Relaxed surfaces of Rb3CsMg2V2F12 (P63/mmc)

Miller indices refer to the conventional cell with roughly a = 6.0 Å, c = 20.3 Å. A slab's termination, or an adsorbate's site, needn't be the most stable one. Unless it was free, the lattice is the bulk crystal's, which may come from another functional.

A (10-11) slab with CsF7V2 beyond the crystal's formula (6 Cs, 67 F, 10 Mg, 15 Rb and 12 V atoms), relaxed in r2SCAN:
110
Lattice="5.9875 0 0 2.9938 20.8249 0 0 0 29.4164" pbc="T T F"
Cs 2.994 3.943 8.271
Rb 2.994 16.409 8.329
F 4.669 14.036 8.414
F 7.307 14.036 8.414
F 5.988 3.634 8.453
F 5.988 16.883 8.471
F 1.287 0.69 8.811
F 4.7 0.69 8.811
V 5.988 12.525 8.895
F 4.587 11.324 9.311
F 7.388 11.324 9.311
Mg 2.994 20.152 9.442
V 5.988 15.143 9.514
V 5.988 1.978 9.695
Rb 2.994 8.985 9.653
F 4.414 18.906 9.827
F 7.561 18.906 9.827
F 1.341 6.006 10.015
F 4.647 6.006 10.015
F 5.988 8.659 10.029
V 5.988 4.555 10.306
Mg 5.988 17.794 10.264
F 4.679 16.235 10.637
F 7.296 16.235 10.637
F 1.403 3.103 10.72
F 4.584 3.103 10.72
F 5.988 13.441 10.691
Cs 2.994 13.316 10.866
F 5.988 0.409 11.064
Mg 5.988 7.159 11.127
Rb 2.994 0.517 11.164
Rb 5.988 10.585 11.898
F 5.988 5.372 12.161
F 2.994 10.262 12.17
F 5.988 18.207 12.207
Rb 2.994 5.17 12.33
F 1.513 7.771 12.289
F 4.474 7.771 12.289
Rb 2.994 18.158 12.267
Rb 5.988 15.221 13.198
Mg 2.994 8.547 13.301
Cs 5.988 2.468 13.43
F 4.371 12.703 13.53
F 7.605 12.703 13.53
F 2.994 15.498 13.503
F 2.994 2.259 13.57
F 4.678 20.255 13.717
F 7.297 20.255 13.717
V 2.994 11.214 13.972
Mg 5.988 18.753 14.099
F 1.688 9.711 14.376
F 4.3 9.711 14.376
V 2.994 13.791 14.631
F 2.994 7.183 14.709
Rb 5.988 7.183 14.709
F 4.491 17.596 14.708
F 7.484 17.596 14.708
V 2.994 0.575 14.786
F 1.688 4.656 15.042
F 4.3 4.656 15.042
Mg 2.994 16.439 15.318
V 2.994 3.152 15.446
F 4.303 14.936 15.701
F 7.672 14.936 15.701
F 2.994 12.107 15.848
F 1.617 1.664 15.888
F 4.371 1.664 15.888
F 5.988 19.693 15.915
Cs 5.988 11.898 15.987
Mg 2.994 5.82 16.117
Rb 2.994 19.971 16.219
F 1.513 6.596 17.129
F 4.474 6.596 17.129
Rb 2.994 9.196 17.088
Rb 5.988 17.034 17.15
F 2.994 4.104 17.248
F 2.994 16.985 17.209
F 5.988 8.994 17.257
Rb 5.988 3.782 17.52
Mg 5.988 7.207 18.291
Rb 2.994 13.849 18.252
F 5.988 13.957 18.353
Cs 2.994 1.051 18.552
F 5.988 0.927 18.727
F 4.584 11.264 18.697
F 7.391 11.264 18.697
F 4.302 18.956 18.78
F 7.673 18.956 18.78
V 5.988 9.812 19.112
Mg 2.994 17.398 19.153
F 5.988 5.708 19.39
F 1.341 8.36 19.403
F 4.647 8.36 19.403
F 4.568 16.286 19.59
F 7.407 16.286 19.59
V 5.988 12.389 19.723
Rb 2.994 5.381 19.765
V 2.994 20.049 19.904
Mg 5.988 15.04 19.974
F 1.401 3.044 20.108
F 4.586 3.044 20.108
V 5.988 1.843 20.523
F 4.7 13.677 20.606
F 7.275 13.677 20.606
F 2.994 18.309 20.947
F 1.319 0.331 21.004
F 4.669 0.331 21.004
F 5.988 10.733 20.965
Cs 2.994 10.424 21.147
Rb 5.988 18.782 21.087

A (10-11) slab with Cs3F25Rb8V6 beyond the crystal's formula (6 Cs, 61 F, 6 Mg, 17 Rb and 12 V atoms), relaxed in r2SCAN:
102
Lattice="5.9875 0 0 2.9938 20.8249 0 0 0 31.0904" pbc="T T F"
Rb 6.038 6.668 8.629
F 6.018 16.599 8.677
Rb 3.023 16.413 8.778
Cs 3.138 3.38 9.205
F 4.696 14.169 9.185
F 7.329 14.165 9.187
F 6.177 3.364 9.37
F 1.905 0.87 9.676
V 6.009 12.636 9.72
V 6.014 15.397 10.122
F 4.635 11.36 10.19
F 7.374 11.35 10.187
Rb 3.019 9.187 10.471
V 0.323 1.582 10.587
F 5.952 8.337 10.672
F 4.67 5.766 10.794
F 1.304 5.828 10.86
F 4.6 16.224 11.116
F 7.428 16.225 11.114
V 6.009 4.266 11.233
F 6.01 13.791 11.388
F 4.748 2.631 11.555
Cs 3.014 13.521 11.616
F 8.951 20.777 11.582
F 1.465 2.871 11.68
Mg 5.968 6.973 12.01
Rb 3.078 0.037 12.123
Rb 5.994 10.563 12.679
Rb 3.024 18.11 12.823
F 2.991 10.168 12.929
F 5.945 5.242 13.041
F 1.484 7.692 13.083
F 4.449 7.675 13.06
Rb 2.984 5.006 13.245
F 6.003 18.284 13.205
Rb 6 15.515 13.835
Mg 2.983 8.492 14.093
F 4.372 12.653 14.223
F 7.616 12.656 14.216
F 3.006 15.503 14.207
Cs 5.988 2.155 14.326
F 2.998 2.257 14.543
V 2.997 11.178 14.703
F 4.684 20.337 14.704
F 7.312 20.335 14.73
Mg 5.992 18.765 15.036
F 1.684 9.675 15.132
F 4.302 9.665 15.126
V 2.998 13.769 15.299
F 2.995 7.183 15.546
Rb 5.989 7.183 15.546
F 4.493 17.595 15.547
F 7.487 17.595 15.547
V 2.994 0.597 15.794
F 1.689 4.7 15.965
F 4.306 4.692 15.96
Mg 2.993 16.426 16.058
V 2.994 3.188 16.39
F 4.302 14.854 16.39
F 7.661 14.855 16.364
F 2.993 12.109 16.55
Cs 5.991 12.211 16.766
F 1.619 1.713 16.87
F 4.363 1.711 16.877
F 5.98 19.688 16.887
Mg 3.007 5.874 16.998
Rb 2.986 19.676 17.259
Rb 3.006 9.361 17.847
F 2.983 16.907 17.889
F 1.54 6.691 18.031
F 4.505 6.676 18.009
F 6.032 9.125 18.051
F 3 4.199 18.163
Rb 5.962 17.081 18.272
Rb 5.984 3.803 18.413
Rb 2.914 14.329 18.971
Mg 6.009 7.393 19.082
F 4.526 11.496 19.413
Cs 2.977 0.845 19.477
F 7.231 11.735 19.537
F 6.023 14.415 19.513
F 5.969 0.575 19.706
V 5.969 10.1 19.859
F 4.385 18.967 19.98
F 7.544 18.966 19.981
F 4.686 8.538 20.232
F 1.32 8.6 20.297
F 6.025 6.029 20.42
V 5.668 12.784 20.507
Rb 2.972 5.18 20.621
F 1.356 3.007 20.902
F 4.604 3.017 20.906
V 2.971 19.794 20.973
V 5.969 1.73 21.373
F 4.087 13.495 21.419
F 5.802 11 21.722
F 1.295 0.198 21.908
F 4.65 0.202 21.907
Cs 2.853 10.986 21.888
Rb 5.962 18.78 22.318
F 2.966 18.594 22.418
Rb 5.941 7.699 22.463

A (10-11) slab with CsF9Rb4V2 beyond the crystal's formula (6 Cs, 69 F, 10 Mg, 19 Rb and 12 V atoms), relaxed in r2SCAN:
116
Lattice="5.9875 0 0 2.9938 20.8249 0 0 0 31.4461" pbc="T T F"
Rb 5.988 0.023 8.41
F 5.988 20.398 8.491
Rb 2.994 8.183 8.783
Cs 5.988 4.576 9.2
Rb 5.988 17.752 9.285
F 2.994 4.96 9.398
F 4.32 15.334 9.4
F 7.655 15.334 9.4
F 2.994 18.257 9.478
F 1.652 1.991 9.631
F 4.336 1.991 9.631
V 2.994 13.826 9.897
Mg 2.994 0.486 10.158
F 4.381 12.563 10.338
F 7.594 12.563 10.338
V 2.994 16.452 10.49
V 2.994 3.206 10.606
Rb 5.988 10.387 10.751
F 2.994 9.788 10.905
F 4.451 20.277 10.893
F 7.524 20.277 10.893
F 1.672 7.293 10.987
F 4.316 7.293 10.987
V 2.994 5.766 11.322
Mg 2.994 19.052 11.376
F 4.305 17.54 11.645
F 7.67 17.54 11.645
F 1.586 4.284 11.695
F 4.402 4.284 11.695
F 2.994 14.761 11.691
Cs 5.988 14.653 11.845
F 2.994 1.597 11.859
Rb 5.988 1.721 12.228
Mg 2.994 8.401 12.2
Rb 2.994 11.912 12.894
F 2.994 6.643 13.18
F 5.988 11.542 13.191
Rb 5.988 6.386 13.315
F 1.481 9.073 13.279
F 4.507 9.073 13.279
F 2.994 19.47 13.289
Rb 5.988 19.554 13.262
Rb 2.994 16.516 14.186
Mg 5.988 9.844 14.331
Cs 2.994 3.647 14.401
F 4.6 13.983 14.528
F 7.375 13.983 14.528
F 5.988 16.789 14.494
F 5.988 3.547 14.569
F 1.312 0.728 14.741
F 4.676 0.728 14.741
V 5.988 12.507 14.996
Mg 2.994 20.045 15.157
F 4.677 10.984 15.396
F 7.298 10.984 15.396
V 5.988 15.074 15.623
Rb 2.994 8.475 15.721
F 5.988 8.475 15.721
F 4.491 18.888 15.722
F 7.484 18.888 15.722
V 5.988 1.876 15.821
F 1.311 5.966 16.048
F 4.676 5.966 16.048
Mg 5.988 17.73 16.287
V 5.988 4.443 16.448
F 4.676 16.222 16.703
F 7.3 16.222 16.703
F 1.388 2.967 16.916
F 4.6 2.967 16.916
F 5.988 13.403 16.875
F 5.988 0.162 16.95
Cs 2.994 13.302 17.042
Mg 5.988 7.106 17.113
Rb 2.994 0.434 17.258
Rb 5.988 10.564 18.129
F 1.48 7.878 18.164
F 4.507 7.878 18.164
Rb 2.994 18.221 18.182
F 5.988 18.305 18.155
F 5.988 5.408 18.253
F 2.994 10.308 18.265
Rb 2.994 5.038 18.548
Mg 2.994 8.549 19.244
Rb 5.988 15.228 19.216
Cs 5.988 2.298 19.599
F 2.994 15.353 19.585
F 4.402 12.666 19.75
F 7.573 12.666 19.75
F 2.994 2.19 19.752
F 4.676 20.235 19.799
F 7.299 20.235 19.799
V 2.994 11.184 20.122
Mg 5.988 18.723 20.068
F 2.994 7.162 20.538
F 1.672 9.656 20.458
F 4.315 9.656 20.458
F 4.53 17.498 20.551
F 7.445 17.498 20.551
Rb 5.988 6.564 20.692
V 2.994 13.744 20.838
V 2.994 0.498 20.954
F 1.607 4.388 21.106
F 4.381 4.388 21.106
Mg 2.994 16.464 21.286
V 2.994 3.125 21.547
F 4.336 14.959 21.813
F 7.639 14.959 21.813
F 1.667 1.617 22.043
F 4.32 1.617 22.043
F 2.994 11.99 22.047
F 5.988 19.518 21.965
Cs 5.988 12.374 22.245
Rb 2.994 20.023 22.158
Rb 2.994 8.764 22.66
Rb 5.988 16.928 23.034
F 2.994 17.377 22.953

A (10-11) slab (8 Cs, 96 F, 16 Mg, 24 Rb and 16 V atoms), relaxed in r2SCAN:
160
Lattice="5.9875 0 0 0 41.6497 0 0 0 26.7798" pbc="T T F"
F 2.957 32.157 8.314
Rb 0.038 32.52 8.324
F 5.962 11.458 8.4
Rb 3.038 11.801 8.42
F 4.225 9.262 8.734
Rb 0.007 19.581 8.748
F 1.221 29.963 8.699
F 2.995 19.088 8.825
Cs 2.987 3.447 9.315
Rb 0.06 37.258 9.427
Cs 5.982 24.612 9.522
F 1.668 34.777 9.533
F 4.484 34.757 9.519
F 3.041 37.594 9.473
F 5.977 3.597 9.589
Mg 2.663 30.678 9.63
Mg 5.665 9.945 9.691
F 1.483 14.05 9.669
F 4.684 14.065 9.682
Rb 3.052 16.522 9.684
F 2.985 24.382 9.674
F 0.037 16.957 9.819
F 1.308 0.694 9.863
F 4.699 0.682 9.853
F 1.653 21.471 9.979
F 4.336 21.467 9.989
V 3.062 33.326 10.016
V 0.077 12.588 10.126
F 4.267 31.664 10.408
Mg 0.017 40.953 10.416
F 1.281 10.919 10.483
Mg 2.993 20.003 10.49
V 3.072 35.887 10.591
F 4.634 11.236 10.729
F 1.63 31.985 10.651
F 1.426 39.658 10.711
F 4.603 39.665 10.715
V 5.985 1.941 10.823
V 0.082 15.137 10.797
V 2.99 22.709 10.911
Rb 2.929 8.39 10.959
F 5.953 8.602 11.029
Rb 5.916 29.219 10.968
F 2.955 29.364 10.999
F 4.622 6.039 11.219
F 1.314 6.054 11.191
F 4.517 18.928 11.243
F 4.317 26.829 11.222
Mg 3.023 38.588 11.217
F 1.457 18.965 11.252
F 1.622 26.81 11.251
V 5.971 4.523 11.457
V 2.98 25.3 11.538
Mg 0.013 17.73 11.735
F 1.745 37.025 11.678
F 4.358 37.055 11.684
F 1.405 3.045 11.874
F 4.56 3.032 11.869
F 3.092 34.246 11.875
F 0.103 13.456 12.008
F 1.357 16.234 11.985
F 4.733 16.177 11.973
F 1.57 23.828 11.967
F 4.397 23.837 11.97
F 0.004 0.271 12.105
F 2.992 21.106 12.212
Cs 0.068 34.208 12.17
Rb 2.987 0.479 12.278
Mg 5.97 7.11 12.298
Cs 3.063 13.362 12.278
Mg 2.976 27.91 12.305
Rb 5.97 21.284 12.482
F 3.007 39.176 13.106
Rb 0.014 38.958 13.208
F 5.986 5.374 13.345
Rb 3.018 31.457 13.257
Rb 2.97 5.044 13.431
F 1.499 7.828 13.395
F 4.492 7.828 13.395
F 2.998 10.282 13.44
Rb 0.026 10.614 13.354
F 2.995 26.208 13.399
F 1.497 28.655 13.386
F 4.491 28.655 13.386
F 0.001 31.101 13.375
Rb 5.965 25.853 13.518
Rb 2.982 18.352 13.571
F 5.977 18.134 13.674
Rb 3.013 36.025 14.297
Cs 5.921 2.299 14.505
Mg 3.014 8.549 14.49
Rb 0.009 15.182 14.505
Mg 0.02 29.399 14.468
Cs 2.927 23.101 14.607
F 0.004 36.203 14.566
F 2.992 15.389 14.676
F 2.894 2.204 14.775
F 1.425 33.481 14.81
F 4.586 33.472 14.806
F 1.639 41.075 14.796
F 4.251 41.132 14.808
F 1.591 12.614 14.909
F 4.424 12.628 14.914
F 5.891 23.063 14.902
Mg 2.984 39.579 15.045
F 1.251 20.285 15.1
F 4.626 20.255 15.094
V 0.015 32.009 15.237
V 3.013 11.137 15.326
F 1.374 30.498 15.522
F 1.538 38.344 15.527
F 4.467 38.381 15.536
F 1.682 9.606 15.595
F 4.362 9.622 15.568
Mg 5.96 18.722 15.563
F 4.666 30.48 15.551
F 3.032 7.059 15.763
Rb 0.068 7.271 15.831
F 0.039 27.944 15.773
Rb 3.066 28.089 15.805
V 0.006 34.599 15.866
V 2.915 0.522 15.984
V 2.998 13.719 15.959
F 4.35 4.423 16.057
F 4.381 17.646 16.065
F 1.57 17.652 16.069
F 1.365 25.326 16.124
V 5.911 21.424 16.187
F 1.716 4.74 16.303
Mg 0.003 37.305 16.289
Mg 2.979 16.357 16.365
F 4.716 25.646 16.366
V 2.919 3.071 16.658
V 5.921 23.984 16.76
F 1.343 35.837 16.798
F 4.647 35.841 16.789
F 1.688 14.967 16.918
F 4.284 14.98 16.928
F 2.959 40.351 16.961
F 1.514 1.608 17.113
F 4.3 1.593 17.101
Mg 3.319 5.713 17.097
Mg 0.332 26.632 17.144
F 0.011 32.925 17.102
Rb 5.932 40.786 17.097
F 3.006 12.064 17.194
F 1.328 22.534 17.244
F 5.942 19.717 17.306
F 4.499 22.554 17.258
Cs 3.001 32.695 17.255
Rb 2.936 20.053 17.352
Cs 0.009 12.211 17.467
Rb 2.989 37.726 18.031
F 0.001 38.219 17.954
F 4.76 6.394 18.054
F 1.773 27.35 18.074
Rb 5.947 3.856 18.366
F 3.022 4.199 18.385
Rb 2.957 24.792 18.451
F 0.038 25.155 18.461

A (10-11) slab with F3Rb3 beyond the crystal's formula (4 Cs, 51 F, 8 Mg, 15 Rb and 8 V atoms), relaxed in r2SCAN:
86
Lattice="5.9875 0 0 2.9938 20.8249 0 0 0 26.7798" pbc="T T F"
Rb 2.994 11.204 8.228
F 5.988 11.473 8.306
F 2.994 19.156 8.623
Rb 5.988 19.564 8.58
Rb 5.988 6.688 8.734
F 1.43 8.909 8.669
F 4.557 8.909 8.669
Cs 2.994 3.294 9.463
Mg 5.988 9.858 9.514
Rb 2.994 16.492 9.482
F 5.988 3.66 9.586
F 4.596 14.07 9.589
F 7.379 14.07 9.589
F 5.988 16.952 9.635
F 1.341 0.727 9.815
F 4.646 0.727 9.815
V 5.988 12.582 10.023
Mg 2.994 20.037 10.309
F 4.672 11.077 10.551
F 7.303 11.077 10.551
V 5.988 15.142 10.671
V 5.988 1.919 10.816
Rb 2.994 8.636 10.94
F 4.526 18.983 11.017
F 7.449 18.983 11.017
F 1.311 6.03 11.147
F 4.676 6.03 11.147
F 5.988 8.599 11.082
V 5.988 4.493 11.507
Mg 5.988 17.759 11.503
F 4.672 16.254 11.821
F 7.303 16.254 11.821
F 1.398 3.006 11.912
F 4.59 3.006 11.912
F 5.988 13.479 11.92
F 5.988 0.289 12.038
Cs 2.994 13.309 12.096
Mg 5.988 7.128 12.326
Rb 2.994 0.41 12.469
Rb 5.988 10.639 13.206
F 5.988 5.385 13.35
F 1.497 7.83 13.389
F 4.491 7.83 13.389
F 2.994 10.275 13.429
Rb 2.994 18.243 13.389
F 5.988 18.243 13.389
Rb 2.994 5.022 13.573
Rb 5.988 15.251 14.309
Mg 2.994 8.532 14.452
Cs 5.988 2.352 14.683
F 2.994 15.371 14.74
F 2.994 2.181 14.859
F 4.392 12.654 14.867
F 7.584 12.654 14.867
F 4.672 20.231 14.957
F 7.303 20.231 14.957
V 2.994 11.167 15.271
Mg 5.988 18.726 15.274
F 1.682 9.63 15.631
F 4.305 9.63 15.631
F 2.994 7.061 15.697
Rb 5.988 7.025 15.839
F 4.526 17.502 15.761
F 7.449 17.502 15.761
V 2.994 13.741 15.962
V 2.994 0.519 16.107
F 1.678 4.584 16.228
F 4.309 4.584 16.228
Mg 2.994 16.449 16.469
V 2.994 3.079 16.756
F 4.335 14.933 16.963
F 7.64 14.933 16.963
F 5.988 19.533 17.143
F 1.602 1.59 17.19
F 4.385 1.59 17.19
F 2.994 12.001 17.192
Mg 2.994 5.803 17.265
Cs 5.988 12.367 17.315
Rb 2.994 19.993 17.296
Rb 2.994 8.973 18.045
F 1.563 6.751 18.11
F 4.424 6.751 18.11
Rb 5.988 16.921 18.198
F 2.994 17.329 18.154
F 2.994 4.187 18.474
Rb 5.988 4.457 18.551

A (10-11) slab with F30Mg4Rb12V4 beyond the crystal's formula (6 Cs, 102 F, 16 Mg, 30 Rb and 16 V atoms), relaxed in r2SCAN:
170
Lattice="11.9751 0 0 2.9938 20.8249 0 0 0 26.7798" pbc="T T F"
Rb 8.981 11.105 8.187
Rb 2.993 11.186 8.217
F 5.992 11.476 8.314
F 11.971 11.491 8.325
F 2.916 19.132 8.634
F 9.058 19.135 8.634
Rb 11.975 19.574 8.577
Rb 5.988 19.704 8.569
Rb 5.848 6.613 8.718
Rb 12.111 6.625 8.707
F 1.451 8.941 8.692
F 4.533 8.931 8.688
F 7.39 8.868 8.671
F 10.573 8.88 8.674
Cs 8.981 3.309 9.402
Mg 5.986 9.831 9.523
Mg 11.976 9.841 9.533
Rb 2.994 16.52 9.486
Rb 8.981 16.52 9.485
F 6.041 3.674 9.612
F 11.921 3.67 9.603
F 4.615 14.031 9.591
F 7.365 14.04 9.59
F 10.6 14.049 9.613
F 13.346 14.04 9.615
F 5.986 16.925 9.628
F 11.976 16.925 9.662
F 1.295 0.66 9.825
F 4.693 0.662 9.828
F 7.342 0.746 9.833
F 10.621 0.744 9.831
V 5.995 12.565 10.015
V 11.967 12.57 10.031
Mg 2.975 20.032 10.312
Mg 9 20.033 10.313
F 4.687 11.11 10.55
F 7.303 11.097 10.53
F 10.656 11.106 10.535
F 13.277 11.118 10.556
V 5.988 15.135 10.665
V 11.975 15.137 10.699
V 5.961 1.928 10.783
V 12.002 1.927 10.778
Rb 8.984 8.573 10.923
Rb 2.991 8.618 10.967
F 4.502 18.948 11.005
F 7.472 18.949 11.005
F 10.521 18.975 11.043
F 13.43 18.975 11.044
F 7.288 6.037 11.141
F 10.676 6.033 11.125
F 5.988 8.632 11.109
F 11.973 8.639 11.113
F 1.298 6.076 11.181
F 4.686 6.078 11.198
V 5.971 4.505 11.495
V 11.992 4.504 11.483
Mg 5.987 17.763 11.487
Mg 11.975 17.753 11.533
F 4.68 16.225 11.806
F 7.295 16.227 11.805
F 10.664 16.231 11.831
F 13.287 16.23 11.832
F 1.347 2.999 11.934
F 4.641 2.998 11.941
F 7.365 3.013 11.879
F 10.598 3.013 11.875
F 5.991 13.46 11.89
F 11.971 13.455 11.908
F 6.002 0.313 12.037
F 11.961 0.314 12.036
Cs 8.98 13.322 12.149
Cs 2.995 13.332 12.157
Rb 2.994 0.545 12.299
Mg 5.99 7.137 12.332
Mg 11.972 7.138 12.321
Rb 8.98 0.428 12.426
F 6.002 5.378 13.349
F 11.961 5.375 13.336
Rb 5.988 10.617 13.263
Rb 11.977 10.649 13.348
Rb 2.993 5.011 13.429
F 1.497 7.83 13.389
F 7.485 7.83 13.389
F 10.457 7.807 13.369
F 4.512 7.854 13.408
F 3.008 10.286 13.442
F 8.968 10.283 13.429
Rb 2.994 18.242 13.389
F 5.987 18.235 13.37
Rb 8.981 18.243 13.389
F 11.975 18.249 13.409
Rb 8.981 5.043 13.516
Mg 8.979 8.524 14.446
Rb 5.988 15.232 14.353
Mg 2.997 8.522 14.456
Rb 11.974 15.116 14.479
Cs 5.989 2.338 14.629
Cs 11.974 2.328 14.622
F 3.007 15.346 14.743
F 8.967 15.347 14.741
F 10.329 12.662 14.838
F 13.621 12.661 14.844
F 2.997 2.205 14.871
F 8.978 2.2 14.889
F 4.37 12.648 14.904
F 7.604 12.647 14.899
F 4.676 20.255 14.947
F 7.299 20.253 14.947
F 10.668 20.258 14.974
F 13.283 20.26 14.973
Mg 5.987 18.732 15.245
V 2.976 11.156 15.295
V 8.999 11.155 15.283
Mg 11.975 18.722 15.291
F 1.695 9.584 15.596
F 7.681 9.623 15.637
F 10.283 9.582 15.58
F 2.996 7.021 15.664
F 8.981 7.029 15.668
F 4.293 9.627 15.653
F 4.533 17.51 15.735
F 7.442 17.51 15.735
Rb 11.979 7.042 15.811
F 10.491 17.536 15.774
F 13.46 17.537 15.774
Rb 5.986 7.088 15.855
V 2.967 13.733 16.001
V 9.008 13.732 15.996
V 2.994 0.524 16.079
V 8.981 0.525 16.114
F 1.693 4.543 16.223
F 4.314 4.554 16.241
F 7.666 4.564 16.248
F 10.282 4.551 16.228
Mg 3.013 16.453 16.467
Mg 8.963 16.452 16.466
V 3.003 3.09 16.747
V 8.974 3.095 16.763
F 4.348 14.916 16.948
F 7.627 14.914 16.945
F 10.276 14.998 16.951
F 13.674 15.001 16.954
F 5.986 19.56 17.117
F 1.624 1.621 17.163
F 4.369 1.611 17.165
F 7.605 1.621 17.189
F 10.354 1.629 17.187
Mg 2.993 5.819 17.244
F 3.047 11.99 17.176
F 8.928 11.986 17.167
F 11.976 19.56 17.151
Mg 8.983 5.829 17.255
Rb 2.994 19.965 17.292
Rb 8.981 19.965 17.294
Cs 5.988 12.351 17.376
F 1.543 6.719 18.086
F 10.437 6.731 18.089
F 4.396 6.782 18.102
F 7.578 6.793 18.107
Rb 2.858 9.035 18.07
Rb 9.121 9.047 18.06
F 3.072 17.353 18.145
F 8.905 17.35 18.144
Rb 11.974 16.781 18.21
Rb 5.988 16.911 18.201
F 3.001 4.17 18.453
F 8.979 4.185 18.464
Rb 11.976 4.475 18.561
Rb 5.987 4.555 18.591

A (10-11) slab with F23Mg2Rb9V4 beyond the crystal's formula (4 Cs, 71 F, 10 Mg, 21 Rb and 12 V atoms), relaxed in r2SCAN:
118
Lattice="5.9875 0 0 2.9938 20.8249 0 0 0 31.8019" pbc="T T F"
F 5.988 11.954 7.986
Rb 2.994 12.167 8.225
Rb 5.988 19.719 8.608
F 2.994 19.15 8.668
Rb 5.988 6.462 9.01
F 4.613 14.043 9.481
F 7.362 14.043 9.481
Rb 2.994 16.604 9.523
F 5.988 16.958 9.642
F 5.988 3.723 9.684
V 5.988 12.505 9.842
F 1.31 0.692 9.866
F 4.678 0.692 9.866
F 4.538 11.302 10.387
F 7.437 11.302 10.387
Mg 2.994 20.039 10.353
V 5.988 15.127 10.602
V 5.988 1.937 10.78
F 5.988 8.451 11.014
Rb 2.994 8.981 11.017
F 4.513 18.95 11.078
F 7.462 18.95 11.078
F 1.316 6.012 11.259
F 4.672 6.012 11.259
Mg 5.988 17.739 11.543
V 5.988 4.472 11.579
F 5.988 13.38 11.723
F 4.685 16.188 11.79
F 7.29 16.188 11.79
F 1.345 2.975 11.948
F 4.643 2.975 11.948
F 5.988 0.334 12.06
Cs 2.994 13.445 12.069
Rb 2.994 0.573 12.285
Mg 5.988 7.128 12.39
Rb 5.988 10.653 13.009
Rb 2.994 5.018 13.44
F 5.988 5.37 13.421
F 2.994 10.283 13.356
F 1.51 7.838 13.451
F 4.478 7.838 13.451
F 5.988 18.122 13.468
Rb 2.994 18.332 13.455
Rb 5.988 15.246 14.356
Mg 2.994 8.568 14.523
Cs 5.988 2.314 14.599
F 4.373 12.715 14.687
F 7.602 12.715 14.687
F 2.994 15.503 14.67
F 2.994 2.244 14.764
F 4.678 20.253 14.921
F 7.298 20.253 14.921
V 2.994 11.235 15.161
Mg 5.988 18.743 15.324
F 1.687 9.722 15.565
F 4.301 9.722 15.565
V 2.994 13.798 15.804
F 2.994 7.183 15.9
Rb 5.988 7.183 15.899
F 4.491 17.596 15.9
F 7.484 17.596 15.9
V 2.994 0.569 15.996
F 1.687 4.645 16.235
F 4.3 4.645 16.235
Mg 2.994 16.448 16.476
V 2.994 3.132 16.638
F 4.304 14.939 16.878
F 7.671 14.939 16.878
F 2.994 12.122 17.036
F 1.614 1.651 17.113
F 4.373 1.651 17.113
F 5.988 19.689 17.13
Cs 5.988 12.054 17.2
Mg 2.994 5.799 17.276
Rb 2.994 19.945 17.444
F 1.509 6.529 18.348
F 4.478 6.529 18.348
Rb 5.988 16.859 18.345
F 2.994 17.07 18.332
F 2.994 4.084 18.444
F 5.988 8.997 18.378
Rb 2.994 9.348 18.359
Rb 5.988 3.715 18.79
Mg 5.988 7.239 19.409
Rb 2.994 13.794 19.515
Cs 2.994 0.922 19.73
F 5.988 14.033 19.739
F 4.643 11.391 19.851
F 7.332 11.391 19.851
F 4.296 19.004 20.009
F 7.679 19.004 20.009
F 5.988 0.988 20.077
V 5.988 9.895 20.22
Mg 2.994 17.453 20.256
F 1.316 8.355 20.54
F 4.672 8.355 20.54
F 4.468 16.242 20.721
F 7.507 16.242 20.721
Rb 2.994 5.387 20.782
F 5.988 5.917 20.785
V 5.988 12.43 21.019
V 2.994 20.066 21.197
F 1.45 3.066 21.413
F 4.538 3.066 21.413
Mg 5.988 15.152 21.446
F 4.678 13.675 21.934
F 7.297 13.675 21.934
V 5.988 1.863 21.958
F 5.988 10.643 22.115
F 2.994 18.234 22.157
F 1.374 0.325 22.318
F 4.614 0.325 22.318
Rb 5.988 18.588 22.277
Rb 5.988 7.905 22.788
F 5.988 16.042 23.132
Rb 2.994 15.472 23.192
Rb 2.994 2.2 23.574
F 5.988 2.412 23.814
